Relaxed structures: Au3Si on amorphous ZrO2

The learned potential PET-MAD made the oxide and the electrode by melting and quenching. DFT then relaxed the atoms toward forces of 0.1 eV/Å.

A periodic stack of oxide and electrode (Au56O84Si19Zr42), relaxed in r2SCAN:
201
Lattice="10.5 0 0 0 10.5 0 0 0 27.5584" pbc="T T T"
Zr 1.081 5.682 0.222
Zr 9.45 9.029 0.553
Zr 10.066 2.028 0.697
O 8.094 7.335 0.663
Zr 6.801 0.757 0.845
O 0.525 3.9 0.978
O 3.492 0.023 1.098
O 0.308 0.081 1.122
O 5.239 2.376 1.107
O 0.265 7.435 1.153
O 5.04 7.803 1.213
O 7.986 2.498 1.298
O 7.708 9.572 1.645
Zr 6.716 4.101 1.686
O 4.846 5.255 1.726
O 2.6 2.313 1.924
O 2.147 5.702 2.1
Zr 7.009 7.7 2.245
O 2.605 8.379 2.32
Zr 1.932 10.326 2.378
O 7.592 5.639 2.666
Zr 3.893 6.797 2.738
O 10.377 2.214 2.806
O 5.966 0.619 2.88
Zr 1.345 3.759 2.984
Zr 4.375 2.084 3.136
Zr 0.924 7.26 3.163
O 0.007 5.367 3.396
O 5.921 3.49 3.541
O 0.458 9.293 3.48
O 8.617 7.811 3.562
O 5.551 7.392 3.838
O 2.949 0.651 3.945
O 8.656 0.329 4.022
O 3.179 3.684 4.017
Zr 8.814 5.866 4.374
O 2.623 6.829 4.436
O 8.524 3.884 4.63
Zr 9.54 2.141 4.703
Zr 6.674 0.323 4.785
O 0.869 3.125 4.969
Zr 9.569 9.245 5.002
O 4.996 1.645 5.149
O 0.031 7.318 5.154
Zr 6.418 3.675 5.467
O 6.999 5.809 5.502
O 5.134 9.535 5.538
O 7.58 9.014 5.602
O 7.518 1.919 5.696
Zr 6.054 7.618 5.824
Zr 3.535 0.172 5.867
O 2.088 9.32 5.869
Zr 2.735 3.673 6.006
O 10.116 0.579 6.107
O 4.649 4.145 6.261
Zr 2.051 7.432 6.332
O 1.762 5.331 6.722
O 4.261 7.187 6.814
O 2.788 1.818 6.939
Si 9.965 0.867 7.748
Si 0.545 5.392 7.938
Au 10.104 7.559 8.036
Au 0.152 3.052 8.236
Au 8.573 4.947 8.209
Si 2.094 1.603 8.527
Si 4.518 6.996 8.51
Au 7.229 7.263 8.541
Au 8.48 9.725 8.616
Au 7.978 2.213 8.667
Au 5.979 0.463 8.824
Au 3.51 9.949 8.814
Au 5.78 4.899 8.938
Au 0.825 9.875 9.035
Au 2.273 7.395 9.291
Au 3.492 3.293 9.735
Si 5.648 8.775 9.657
Si 5.832 2.64 9.971
Au 1.272 4.951 10.225
Au 4.134 5.895 10.902
Au 10.311 7.466 10.93
Au 7.75 4.08 11.042
Au 2.063 1.355 11.107
Au 7.73 8.788 11.189
Au 5.096 0.856 11.562
Au 2.225 9.045 11.617
Au 10.174 10.273 11.608
Si 9.855 5.048 11.705
Au 5.004 8.539 11.964
Au 5.303 3.645 12.35
Au 9.657 2.544 12.684
Au 8.252 6.466 12.727
Au 7.655 0.551 12.849
Au 1.302 4.241 12.92
Au 2.663 6.73 12.979
Si 0.981 0.988 13.388
Si 7.367 2.921 13.509
Au 5.65 6.222 13.463
Au 3.089 2.2 13.613
Au 9.328 8.819 13.861
Si 3.629 4.604 13.959
Au 4.409 10.308 14.078
Si 1.002 7.818 14.26
Si 5.684 8.316 14.659
Au 9.798 6.269 15.058
Au 1.679 9.927 15.188
Au 9.718 0.841 15.349
Au 5.918 2.185 15.35
Au 10.124 3.544 15.321
Au 7.471 4.635 15.322
Au 7.279 10.033 15.411
Au 2.052 4.782 15.823
Au 4.7 5.475 16.077
Au 3.433 1.254 16.229
Au 7.331 7.36 16.206
Au 3.886 8.248 16.195
Au 1.299 7.453 16.711
Si 0.698 3.139 17.53
Si 9.165 1.3 17.684
Si 5.412 1.699 17.724
Au 1.153 0.835 17.966
Au 8.854 3.771 17.951
Au 9.434 6.554 17.988
Au 7.126 0.076 18.318
Au 3.227 3.1 18.276
Au 6.551 5.777 18.444
Si 7.779 8.174 18.539
Au 1.17 5.205 18.582
Si 1.677 9.04 18.63
Au 3.811 10.336 18.591
Si 6.664 3.363 18.721
Au 3.129 7.082 18.906
Au 9.788 9.474 19.018
Si 4.342 5.037 19.117
Au 5.501 8.382 19.089
O 6.628 3.085 20.381
O 4.573 4.907 20.813
O 8.393 5.158 21.148
O 3.282 1.925 21.172
Zr 6.556 6.065 21.34
O 5.42 0.589 21.382
O 0.986 7.029 21.367
O 8.143 1.119 21.546
O 1.872 4.615 21.521
Zr 10.408 5.345 21.46
O 10.282 3.186 21.613
Zr 5.022 2.793 21.733
Zr 0.693 9.021 21.698
Zr 3.054 6.343 21.782
O 6.943 7.978 21.757
Zr 8.274 3.021 21.894
O 1.444 0.38 21.967
O 2.906 8.54 21.984
Zr 3.588 10.409 22.036
Zr 7.078 10.043 22.104
Zr 1.732 2.679 22.271
O 9.273 9.168 22.277
O 4.97 6.625 22.633
O 6.499 4.296 22.691
O 3.608 3.583 23.083
O 10.108 5.511 23.392
O 5.859 2.038 23.48
O 5.395 9.655 23.504
O 2.707 6.169 23.765
O 3.216 0.728 23.859
O 8.648 2.869 23.917
O 0.759 8.466 23.878
Zr 5.555 7.701 24.217
O 7.732 10.388 24.162
O 1.271 3.093 24.275
Zr 9.246 8.935 24.286
O 7.624 7.599 24.469
Zr 6.257 3.759 24.709
O 10.242 0.223 24.925
Zr 2.967 4.28 24.872
Zr 5.208 0.762 25.014
Zr 9.938 4.418 25.048
O 7.857 4.939 25.117
O 3.85 8.421 25.129
O 4.884 5.244 25.168
Zr 2.031 7.514 25.152
Zr 8.604 1.403 25.339
Zr 1.72 0.476 25.361
O 4.322 2.719 25.569
O 1.347 5.5 25.693
O 6.727 2 25.926
O 3.635 0.482 26.291
Zr 7.891 6.596 26.345
O 5.837 7.314 26.308
O 9.374 8.306 26.263
O 9.636 2.814 26.381
O 1.802 9.251 26.388
O 9.698 5.616 26.746
O 1.495 1.754 26.903
O 5.806 10.177 26.945
O 3.142 4.306 27.14
O 2.947 7.018 27.152
O 8.672 0.489 27.311
Zr 4.725 5.826 27.281
Zr 3.949 9.062 27.296
O 6.638 5.002 27.429
Zr 3.404 2.207 27.53

A periodic stack of oxide and electrode (Au56O84Si19Zr42), relaxed in r2SCAN:
201
Lattice="10.5 0 0 0 10.5 0 0 0 27.9463" pbc="T T T"
Zr 7.466 1.005 0.12
O 8.341 9.62 0.065
Zr 2.772 2.883 0.16
O 6.032 6.966 0.16
O 3.424 0.842 0.417
Zr 10.001 3.048 0.514
Zr 7.474 5.643 0.616
O 1.353 4.103 1.035
O 0.6 6.892 1.168
O 3.498 6.056 1.334
Zr 9.463 8.484 1.385
O 0.616 1.699 1.5
O 8.281 2.389 1.522
O 9.234 4.757 1.538
O 6.262 0.701 1.837
Zr 2.401 8.051 1.757
O 3.936 2.891 2.011
O 6.462 4.657 2.119
O 0.818 9.292 2.055
O 4.006 9.268 2.26
Zr 4.291 0.872 2.357
O 8.995 10.21 2.421
O 8.352 7.258 2.452
Zr 4.329 4.813 2.739
Zr 0.628 5.296 2.65
Zr 0.317 0.573 3.064
Zr 8.011 3.727 3.152
O 2.377 0.73 3.423
O 6.516 9.041 3.538
O 2.832 7.365 3.571
Zr 7.503 0.352 3.709
O 2.337 4.67 3.701
O 5.229 6.397 3.744
O 6.702 2.398 3.846
O 9.904 4.252 3.902
Zr 4.67 8.41 4.123
O 9.288 1.597 4.168
O 0.319 6.692 4.207
O 4.713 0.475 4.384
Zr 7.712 7.566 4.411
O 4.642 3.944 4.685
O 7.596 5.36 4.713
O 8.684 9.308 4.8
O 0.653 10.272 5.242
Zr 2.68 0.441 5.378
O 1.309 2.323 5.393
Zr 2.012 7.009 5.397
O 3.231 8.941 5.485
Zr 5.61 2.133 5.56
Zr 2.646 3.848 5.673
Zr 9.65 5.296 5.713
O 6.06 7.61 5.677
O 7.05 0.784 5.752
Zr 5.611 5.616 5.754
O 3.606 5.925 5.985
Zr 9.946 1.851 6.141
O 3.674 2.042 6.228
O 1.129 5.199 6.182
O 8.947 7.172 6.177
Zr 9.854 9.104 6.399
O 9.082 3.566 6.486
O 6.101 3.728 6.789
O 1.126 8.028 6.979
O 9.296 0.278 7.206
Au 6.457 10.162 7.515
Si 5.725 4 8.418
Au 1.113 2.996 8.499
Si 1.671 8.389 8.553
Au 3.706 9.837 8.602
Au 1.18 0.314 8.752
Au 3.443 4.411 8.766
Au 6.298 6.349 8.871
Au 3.724 7.186 9.342
Si 5.849 8.709 9.257
Au 1.266 6.098 9.541
Au 9.033 6.48 9.479
Au 6.081 1.858 9.672
Au 7.822 4.062 9.654
Au 3.337 1.794 9.993
Au 9.531 1.857 10.014
Au 7.84 10.153 9.979
Si 10.215 4.258 10.083
Au 10.328 8.723 10.097
Au 5.139 10.026 11.17
Au 7.333 7.715 11.332
Au 1.874 3.953 11.419
Au 4.446 5.257 11.44
Si 5.635 3.193 11.706
Si 9.414 0.107 11.763
Au 3.355 7.703 12.135
Si 2.437 1.552 12.183
Au 1.167 9.939 12.277
Au 10.023 4.964 12.544
Au 0.016 2.143 12.845
Au 7.782 3.405 12.845
Si 5.587 7.136 12.973
Si 7.964 6.122 13.146
Au 9.971 7.764 13.126
Au 6.005 1.278 13.215
Au 7.931 9.732 13.394
Au 3.637 3.193 13.624
Au 3.584 10.261 13.561
Au 1.821 5.819 13.851
Si 1.816 8.302 13.977
Au 5.836 5.171 14.419
Au 5.716 8.855 14.792
Si 9.278 2.701 14.908
Au 1.329 3.446 15.214
Au 7.954 7.172 15.314
Si 3.602 4.995 15.467
Au 4.53 1.374 15.641
Au 6.936 2.89 15.689
Au 3.363 7.361 15.801
Au 0.334 7.338 15.872
Au 7.896 0.338 15.962
Au 9.494 4.894 15.959
Au 2.066 9.775 16.07
Au 0.055 1.149 16.311
Si 2.391 1.704 16.817
Si 5.518 4.166 17.127
Si 5.678 10.264 17.148
Si 5.252 7.857 17.335
Au 3.129 4.088 17.706
Au 7.757 8.59 17.707
Au 6.736 6.049 17.922
Si 10.027 7.879 18.008
Si 9.296 0.045 18.088
Au 0.555 3.182 18.315
Au 8.283 3.593 18.27
Au 4.318 1.501 18.593
Au 3.734 9.326 18.696
Au 7.045 0.991 18.79
Au 3.042 6.743 18.782
Au 9.531 5.862 19.024
Au 0.965 9.424 18.974
Si 1.308 5.213 19.288
Au 5.754 3.642 19.41
Au 1.9 1.215 19.871
Au 9.479 1.533 19.93
O 1.522 4.965 20.924
O 7.89 8.715 20.862
Zr 9.739 8.363 21.327
O 4.78 10.453 21.404
O 6.092 3.24 21.592
O 9.28 2.981 21.733
Zr 2.79 6.578 21.818
O 1.477 8.132 21.846
O 4.247 7.994 21.933
Zr 6.237 9.172 21.924
Zr 2.95 9.904 21.902
O 9.943 10.292 21.877
O 9.391 6.174 22.071
Zr 0.024 4.471 22.338
Zr 4.396 2.953 22.594
O 3.721 4.867 22.642
O 2.984 1.472 22.653
O 6.695 7.26 22.823
O 7.287 0.217 22.888
Zr 7.611 3.073 22.945
O 1.271 5.907 23.312
O 9.614 8.406 23.484
Zr 9.184 10.465 23.712
O 2.084 9.798 23.806
O 5.834 2.267 23.937
O 9.182 4.28 23.942
Zr 8.284 6.258 23.886
O 5.399 9.343 23.946
O 1.154 3.419 23.986
O 3.09 7.105 24.046
O 6.779 4.639 24.075
Zr 5.179 7.336 24.208
Zr 1.076 7.929 24.234
O 8.364 1.874 24.442
O 0.233 0.982 24.646
Zr 2.248 1.383 24.593
O 3.696 3.164 24.641
Zr 2.66 4.953 24.589
Zr 6.257 0.469 24.85
O 9.941 6.486 25.096
Zr 10.007 2.84 25.338
O 7.099 7.098 25.306
O 4.643 5.586 25.403
O 7.845 9.821 25.359
O 3.907 0.508 25.503
Zr 5.728 3.735 25.747
O 4.849 8.074 26.154
O 0.945 8.194 26.163
O 2.165 5.729 26.423
O 6.373 1.904 26.524
O 1.63 2.367 26.483
O 10.136 4.342 26.779
Zr 7.123 8.366 26.82
Zr 0.218 6.391 26.899
O 7.072 4.516 27.039
O 9.173 1.856 27.058
Zr 4 9.837 27.074
O 5.957 10.071 27.232
O 4.222 4.028 27.345
Zr 4.08 6.396 27.292
O 8.782 7.127 27.688
O 3.036 8.174 27.813

A periodic stack of oxide and electrode (Au56O84Si19Zr42), relaxed in r2SCAN:
201
Lattice="10.5 0 0 0 10.5 0 0 0 27.6848" pbc="T T T"
Zr 7.569 9.314 0.032
O 2.874 2.027 0.053
Zr 3.884 3.975 0.192
O 5.689 5.12 0.188
O 9.385 3.204 0.263
Zr 7.461 1.994 0.369
O 1.69 8.118 0.503
O 0.807 0.7 0.787
O 9.64 8.743 0.897
O 8.606 0.464 1.017
O 6.112 0.103 1.108
O 2.879 5.563 1.066
O 8.082 5.712 1.256
O 3.385 10.185 1.319
Zr 5.993 6.607 1.516
O 1.195 3.235 1.685
O 0.231 5.736 1.742
O 4.585 8.001 1.813
O 7.289 8.222 1.951
Zr 2.471 1.517 2.125
O 7.334 3.01 2.139
O 3.882 3.439 2.289
Zr 9.599 3.841 2.272
Zr 2.492 8.448 2.348
Zr 10.009 10.376 2.375
Zr 9.163 7.089 2.451
Zr 2.168 4.783 2.942
Zr 5.388 9.714 2.893
O 1.586 10.366 3.043
O 4.252 1.046 3.199
O 9.873 1.918 3.159
Zr 5.658 2.559 3.234
O 0.27 8.326 3.158
O 5.921 5.91 3.338
O 8.723 5.204 3.493
O 2.455 6.744 3.53
O 6.628 0.781 3.78
O 3.727 9.173 3.924
O 0.417 4.24 4.068
O 9.044 9.987 4.102
O 2.154 2.158 4.208
O 8.739 7.34 4.595
O 6.294 8.808 4.617
O 2.968 4.719 4.912
Zr 2.66 0.092 4.989
Zr 0.231 2.258 5.034
O 5.594 3.279 5.023
Zr 6.41 6.769 5.031
Zr 10.441 8.662 5.229
Zr 9.48 5.375 5.333
Zr 7.478 10.289 5.319
O 0.627 0.326 5.508
Zr 2.711 6.734 5.622
O 0.514 6.631 5.725
O 1.974 8.688 5.672
O 9.136 3.354 5.873
O 4.666 6.807 5.877
O 7.462 5.343 6.041
Zr 3.527 3.169 6.129
O 3.729 1.198 6.193
O 7.248 1.356 6.512
Zr 7.114 3.324 6.58
O 9.003 9.39 6.593
O 1.402 2.915 6.689
O 5.151 3.439 7.428
Si 8.581 9.133 8.172
Si 1.391 3.089 8.361
Au 2.693 5.126 8.357
Au 6.354 8.472 8.364
Au 8.713 6.756 8.577
Au 3.761 7.563 8.677
Au 0.957 7.287 8.795
Au 7.271 0.675 8.98
Si 4.853 4.034 8.959
Au 9.73 1.944 9.146
Au 4.498 10.256 9.225
Au 7.512 3.727 9.354
Au 1.941 1.022 9.452
Au 10.342 4.722 9.521
Au 5.989 6.022 9.637
Au 10.289 9.744 9.662
Si 2.371 9.139 9.961
Au 4.206 2.282 10.456
Si 7.465 0.071 11.318
Au 1.878 5.685 11.331
Au 8.571 6.276 11.432
Si 8.938 3.801 11.53
Au 6.474 8.116 11.497
Si 8.959 8.711 11.589
Au 3.663 7.791 11.678
Au 0.89 8.225 11.742
Au 6.591 2.6 11.845
Au 0.886 3.13 11.922
Au 5.135 0.015 12.028
Si 3.295 3.9 12.051
Au 5.187 5.418 12.275
Au 9.164 1.537 12.368
Au 2.883 1.345 12.764
Au 7.629 4.553 13.519
Au 10.4 5.295 13.565
Au 9.925 9.721 13.719
Si 0.738 1.229 13.763
Au 5.231 7.557 14.008
Au 8.215 7.581 14.113
Au 3.804 4.121 14.433
Au 1.233 7.593 14.406
Au 6.504 10.105 14.447
Si 4.226 0.802 14.721
Au 6.013 2.465 14.707
Si 1.841 5.356 15.152
Au 0.518 2.983 15.35
Si 8.834 5.688 15.644
Au 6.319 5.494 15.729
Au 3.681 9.113 15.683
Au 8.286 3.333 16.092
Si 8.05 8.93 16.166
Au 1.977 0.725 16.258
Si 7.756 0.987 16.259
Si 4.509 6.928 16.462
Si 1.366 8.756 16.462
Au 4.09 2.513 16.806
Au 9.929 10.304 16.755
Au 0.354 4.998 17.22
Au 3.204 5.085 17.281
Au 6.07 9.796 17.305
Au 9.523 7.448 17.401
Si 1.77 2.94 17.707
Au 6.643 7.088 18.036
Au 5.804 4.303 18.266
Au 1.617 7.284 18.397
Au 6.551 1.664 18.522
Au 3.897 0.49 18.597
Au 4.236 8.217 18.654
Au 8.483 5.232 18.774
Au 1.033 0.854 19.112
Au 10.116 3.096 19.253
Si 2.231 9.371 19.469
Au 7.276 9.126 19.803
Si 7.72 3.276 19.867
Au 8.837 0.795 20.084
O 1.576 6.032 20.516
O 4.172 4.036 20.997
O 2.357 9.306 21.152
O 5.012 0.955 21.289
O 10.046 8.276 21.33
O 7.182 3.495 21.423
Zr 4.526 9.557 21.36
Zr 3.213 5.645 21.6
O 4.436 7.266 21.668
Zr 0.478 10.056 21.859
Zr 0.297 6.48 21.973
Zr 5.198 2.756 22.051
O 9.772 4.669 22.247
O 7.253 6.375 22.361
Zr 8.141 8.45 22.415
O 1.32 1.395 22.469
O 6.056 8.96 22.578
O 1.773 4.566 22.894
Zr 0.416 3.059 22.992
O 1.893 7.127 22.988
O 9.153 10.127 23.146
Zr 7.95 4.606 23.171
Zr 5.527 6.911 23.344
O 3.865 10.055 23.338
O 4.195 5.412 23.497
O 9.504 7.173 23.513
O 3.889 2.492 23.618
O 6.271 3.637 23.722
O 1.283 9.726 23.711
O 9.15 2.661 23.93
O 6.702 0.976 24.004
Zr 2.579 0.854 24.249
O 7.292 8.335 24.422
Zr 5.627 9.747 24.61
O 4.432 7.967 24.671
Zr 2.357 8.144 24.655
Zr 8.69 0.79 24.772
O 1.482 2.72 24.805
Zr 2.806 4.443 24.755
O 7.79 5.613 24.967
Zr 5.759 2.482 25.305
Zr 8.991 7.411 25.429
O 4.444 0.859 25.479
O 2.472 6.28 25.645
O 4.363 3.888 25.871
O 0.585 7.888 25.871
O 10.402 1.047 26.046
O 2.355 9.985 25.995
O 9.054 9.417 26.095
O 7.333 0.718 26.384
O 7.338 3.293 26.358
O 9.816 5.816 26.661
O 5.623 9.308 26.652
O 1.848 4.227 26.832
Zr 7.847 5.148 27.021
O 7.525 7.327 27.015
Zr 0.474 9.652 26.994
Zr 0.784 2.493 27.254
Zr 1.223 6.249 27.39
Zr 4.469 0.306 27.481
O 5.378 2.24 27.664

A periodic stack of oxide and electrode (Au56O84Si19Zr42), relaxed in r2SCAN:
201
Lattice="10.5 0 0 0 10.5 0 0 0 27.4606" pbc="T T T"
O 5.957 3.966 0.007
Zr 7.741 5.373 0.039
Zr 7.187 8.75 0.049
O 8.55 2.984 0.111
O 8.064 0.077 0.19
Zr 6.647 1.827 0.151
Zr 4.201 5.434 0.327
Zr 3.891 10.059 0.404
O 2.372 6.18 0.711
O 2.584 0.952 1.176
O 10.319 1.102 1.228
O 0.434 3.712 1.214
O 8.2 7.293 1.168
O 10.482 8.987 1.301
O 3.331 3.924 1.466
O 5.08 1.151 1.579
O 5.645 9.044 1.634
O 0.137 6.477 1.858
O 2.977 8.98 1.904
O 7.913 4.617 1.975
O 5.137 6.209 1.993
O 7.42 1.804 2.157
Zr 9.248 2.764 2.16
Zr 1.56 5.063 2.252
Zr 1.056 0.023 2.402
Zr 3.613 2.215 2.636
Zr 9.378 7.76 2.867
Zr 6.468 0.135 3.011
Zr 4.306 7.937 3.021
O 8.251 9.56 3.135
Zr 6.533 5.218 3.269
O 10.058 1.391 3.624
O 5.102 3.69 3.62
O 10.137 4.002 3.641
O 2.672 6.49 3.599
O 2.145 1.254 3.686
O 2.347 3.817 3.926
O 7.809 6.71 3.953
O 0.308 9.16 3.989
O 4.858 1.125 4.196
O 5.664 9.067 4.248
O 10.37 6.647 4.572
O 3.161 8.882 4.552
O 5.241 6.369 4.652
O 7.429 1.023 4.752
Zr 0.8 2.578 4.838
O 7.463 4.022 4.779
Zr 9.107 10.424 4.928
Zr 3.73 4.98 4.977
Zr 1.569 7.711 5.057
Zr 6.022 2.568 5.255
Zr 9.245 5.092 5.291
Zr 6.767 7.717 5.666
Zr 4.288 10.055 5.822
O 8.312 8.893 5.862
O 0.076 0.928 6.071
O 10.46 3.862 6.143
O 4.621 3.712 6.194
O 2.545 6.065 6.225
O 7.809 6.163 6.625
O 5.369 8.698 6.729
O 5.561 1.107 6.78
Au 2.833 2.205 6.972
Si 1.112 0.659 7.385
Au 1.86 8.901 7.535
Si 2.51 6.525 7.881
Si 6.115 1.413 8.343
Si 8.249 6.057 8.278
Au 0.015 6.901 8.358
Au 8.431 1.532 8.663
Au 6.721 3.895 8.763
Au 9.565 4.149 8.804
Au 4.367 8.481 8.851
Au 10.154 9.75 9.045
Au 1.872 4.376 9.119
Au 4.33 5.452 9.175
Au 0.628 1.895 9.403
Au 4.279 2.65 9.473
Au 6.628 6.8 9.793
Si 4.954 0.116 9.907
Au 7.695 9.935 10.407
Au 1.946 8.494 10.569
Au 2.777 0.799 10.88
Si 4.226 7.353 10.938
Si 8.296 7.685 11.325
Au 0.216 3.78 11.399
Au 2.518 5.874 11.708
Au 8.715 1.789 11.777
Au 4.849 4.192 11.789
Au 10.103 9.498 11.833
Au 5.856 0.901 12.043
Si 0.713 1.311 12.116
Au 10.289 6.484 12.102
Au 6.062 8.248 12.236
Au 7.31 5.628 12.495
Si 6.895 3.203 12.641
Au 3.671 9.458 12.998
Si 1.418 8.323 13.141
Au 2.442 1.758 13.826
Au 9.156 4.082 13.8
Au 1.398 4.575 13.782
Si 3.768 3.945 13.914
Si 6.125 9.772 14.133
Au 9.969 0.543 14.219
Au 6.999 1.558 14.504
Au 9.868 8.145 14.569
Au 2.909 7.039 14.767
Au 7.068 7.468 14.763
Au 5.209 5.45 15.319
Au 1.827 9.747 15.319
Si 8.751 5.88 15.401
Au 4.706 2.555 15.743
Au 0.422 2.744 15.714
Au 4.59 9.107 15.845
Au 8.009 9.85 15.903
Au 0.598 6.114 16.006
Au 7.561 3.607 16.201
Au 2.723 4.447 16.289
Si 8.915 1.556 16.477
Au 7.121 6.039 17.456
Si 2.98 10.372 17.489
Au 0.66 0.686 17.569
Si 9.606 5.781 17.908
Au 6.387 8.844 17.951
Au 5.198 0.873 18.058
Au 2.91 2.354 18.117
Au 1.11 7.437 18.381
Au 3.708 8.167 18.366
Au 5.688 3.793 18.513
Au 0.746 3.973 18.479
Au 8.625 0.183 18.733
Au 8.815 7.891 18.837
Si 5.201 6.332 18.942
Au 8.649 3.709 19.093
Au 3.169 5.087 19.058
Si 0.224 9.478 19.209
Si 7.05 1.866 19.352
O 5.693 6.418 20.573
O 0.712 9.539 20.835
O 6.805 1.73 21.106
O 0.543 6.307 21.208
O 3.085 0.81 21.291
O 1.268 2.576 21.321
O 3.233 7.994 21.324
Zr 6.872 3.812 21.402
Zr 7.731 10.32 21.369
O 5.996 9.196 21.472
Zr 0.292 4.333 21.593
O 4.847 3.977 21.694
Zr 3.85 6.04 21.738
O 7.938 5.505 21.916
Zr 6.955 7.27 22.016
Zr 1.011 0.742 22.095
Zr 1.156 7.91 22.123
O 8.502 8.605 22.147
Zr 4.064 9.75 22.111
O 9.47 0.711 22.347
Zr 3.384 2.654 22.289
O 2.385 4.617 22.339
O 9.116 3.397 22.421
O 5.347 6.488 23.13
O 2.161 9.669 23.139
O 4.572 1.12 23.354
O 7.22 0.107 23.494
O 6.9 3.448 23.49
O 2.643 6.942 23.482
O 1.833 1.796 23.663
O 0.169 5.132 23.66
O 0.132 8.318 23.832
Zr 8.452 1.818 23.888
Zr 8.572 4.979 23.926
O 7.75 7.022 24.007
O 4.596 8.957 24.015
O 3.672 3.526 24.22
Zr 8.757 8.919 24.303
Zr 2.076 5.21 24.465
Zr 5.546 0.183 24.904
O 9.312 3.274 24.992
O 9.326 0.282 25.073
Zr 5.485 7.247 25.116
Zr 2.437 8.612 25.051
Zr 5.575 3.662 25.205
O 6.793 8.901 25.435
O 6.906 1.853 25.482
Zr 2.627 1.989 25.497
O 7.205 4.97 25.482
O 4.373 5.447 25.692
O 1.533 6.767 25.737
O 3.297 0.018 25.812
O 1.806 3.916 26.03
O 4.578 2.19 26.24
O 0.776 1.571 26.326
O 4.003 8.07 26.374
O 9.197 8.422 26.393
O 1.218 9.16 26.593
Zr 10.418 3.419 26.698
O 9.669 5.528 26.768
O 6.286 6.819 27.016
Zr 10.066 10.427 26.991
O 5.704 10.451 26.965
Zr 0.353 7.285 27.348
